Relaxed surfaces of Ba4Mo3O10 (I4/mmm)

Miller indices refer to the conventional cell with roughly a = 4.1 Å, c = 30.3 Å. A slab's termination, or an adsorbate's site, needn't be the most stable one. Unless it was free, the lattice is the bulk crystal's, which may come from another functional.

A (001) slab with H added as an adsorbate (8 Ba, 1 H, 6 Mo and 20 O atoms, net moment 1 μB), relaxed in r2SCAN+U with the first 10 atoms held:
35
Lattice="0 5.8105 0 -5.8625 0 0 0 0 27.8167" pbc="T T F"
O -2.923 2.905 6.666
O -5.853 5.809 6.666
Ba -2.934 0 6.806
Ba -0.002 2.905 6.806
O -1.465 1.45 8.628
O -4.396 1.453 8.627
Mo -2.932 2.905 8.625
O -4.398 4.355 8.629
O -1.466 4.358 8.627
Mo -0.001 5.81 8.625
Ba -2.931 -0.001 10.693
O -2.932 2.906 10.652
Ba 0 2.905 10.694
O 0 5.808 10.685
Mo 0 0 12.657
O -4.433 1.419 12.684
O -1.491 1.475 12.67
Mo -2.93 2.904 12.682
O -4.371 4.335 12.676
O -1.43 4.39 12.685
Ba -5.86 2.905 14.642
Ba -2.933 5.809 14.641
O -0.006 0.004 14.706
O -2.928 2.901 14.676
Mo -0.007 0.005 16.74
O -4.44 1.408 16.835
O -1.412 1.409 16.849
Mo -2.923 2.899 16.823
O -4.443 4.402 16.837
O -1.415 4.398 16.838
Ba -5.824 2.926 18.626
Ba -2.959 5.784 18.622
O -2.923 2.898 18.915
O -5.726 5.703 19.095
H -0.314 0.258 19.86

A (001) slab with H added as an adsorbate (8 Ba, 1 H, 6 Mo and 20 O atoms, net moment 1 μB), relaxed in r2SCAN+U with the first 10 atoms held:
35
Lattice="0 5.8105 0 -5.8625 0 0 0 0 27.8167" pbc="T T F"
O -2.923 2.905 6.666
O -5.853 5.809 6.666
Ba -2.934 0 6.806
Ba -0.002 2.905 6.806
O -1.465 1.45 8.628
O -4.396 1.453 8.627
Mo -2.932 2.905 8.625
O -4.398 4.355 8.629
O -1.466 4.358 8.627
Mo -0.001 5.81 8.625
Ba -2.933 0 10.678
O -0.002 0.002 10.675
O -2.933 2.905 10.664
Ba 0 2.907 10.679
Mo -0.001 0.001 12.712
O -4.436 1.417 12.726
O -1.383 1.379 12.722
Mo -2.931 2.905 12.735
O -4.483 4.434 12.727
O -1.429 4.394 12.725
O -0.004 0.002 14.738
Ba -5.862 2.906 14.776
O -2.93 2.906 14.835
Ba -2.933 5.81 14.778
Mo -0.007 0.006 16.793
O -1.46 1.448 16.91
O -4.372 1.476 16.868
Mo -2.925 2.9 16.88
O -1.488 4.332 16.874
O -4.403 4.363 16.897
Ba -5.836 2.93 18.615
Ba -2.961 5.789 18.616
O -2.924 2.892 18.877
O -5.738 5.694 19.133
H -0.312 0.296 19.882

A (001) slab with H added as an adsorbate (8 Ba, 1 H, 6 Mo and 20 O atoms, net moment 1 μB), relaxed in r2SCAN+U with the first 10 atoms held:
35
Lattice="0 5.8105 0 -5.8625 0 0 0 0 27.8167" pbc="T T F"
O -2.923 2.905 6.666
O -5.853 5.809 6.666
Ba -2.934 0 6.806
Ba -0.002 2.905 6.806
O -1.465 1.45 8.628
O -4.396 1.453 8.627
Mo -2.932 2.905 8.625
O -4.398 4.355 8.629
O -1.466 4.358 8.627
Mo -0.001 5.81 8.625
O -2.932 2.906 10.671
Ba 0 2.905 10.696
Ba -2.932 5.809 10.695
O 0 5.809 10.661
Mo -0.001 0 12.652
O -4.426 1.427 12.671
O -1.497 1.478 12.67
Mo -2.931 2.904 12.679
O -4.366 4.331 12.676
O -1.437 4.382 12.671
Ba -5.861 2.906 14.643
Ba -2.933 5.809 14.643
O -0.006 0.003 14.66
O -2.929 2.903 14.696
Mo -0.006 0.004 16.696
O -4.368 1.476 16.76
O -1.462 1.451 16.799
Mo -2.924 2.898 16.758
O -1.491 4.329 16.763
O -4.4 4.356 16.783
Ba -5.836 2.927 18.493
Ba -2.962 5.786 18.49
O -2.922 2.894 18.737
O -5.728 5.698 19.032
H -0.321 0.279 19.781

A (001) slab (8 Ba, 6 Mo and 20 O atoms), relaxed in r2SCAN+U with the first 10 atoms held:
34
Lattice="0 5.8105 0 -5.8625 0 0 0 0 27.8167" pbc="T T F"
O -2.923 2.905 6.666
O -5.853 5.809 6.666
Ba -2.934 0 6.806
Ba -0.002 2.905 6.806
O -1.465 1.45 8.628
O -4.396 1.453 8.627
Mo -2.932 2.905 8.625
O -4.398 4.355 8.629
O -1.466 4.358 8.627
Mo -0.001 5.81 8.625
O -2.931 2.906 10.666
Ba 0 2.905 10.699
Ba -2.932 5.81 10.699
O -0.001 5.809 10.666
O -4.426 1.427 12.672
O -1.495 1.477 12.671
Mo -2.931 2.904 12.672
O -4.367 4.332 12.672
O -1.436 4.382 12.673
Mo 0 5.81 12.671
Ba 0 2.905 14.644
Ba -2.932 5.81 14.644
O -2.931 2.904 14.678
O -0.001 5.81 14.678
O -1.435 1.425 16.72
O -4.366 1.478 16.716
Mo -2.932 2.904 16.727
O -1.496 4.329 16.719
O -4.428 4.384 16.716
Mo -0.001 5.81 16.727
Ba 0 2.906 18.546
Ba -2.935 5.81 18.546
O -2.933 2.905 18.689
O -5.86 5.809 18.688
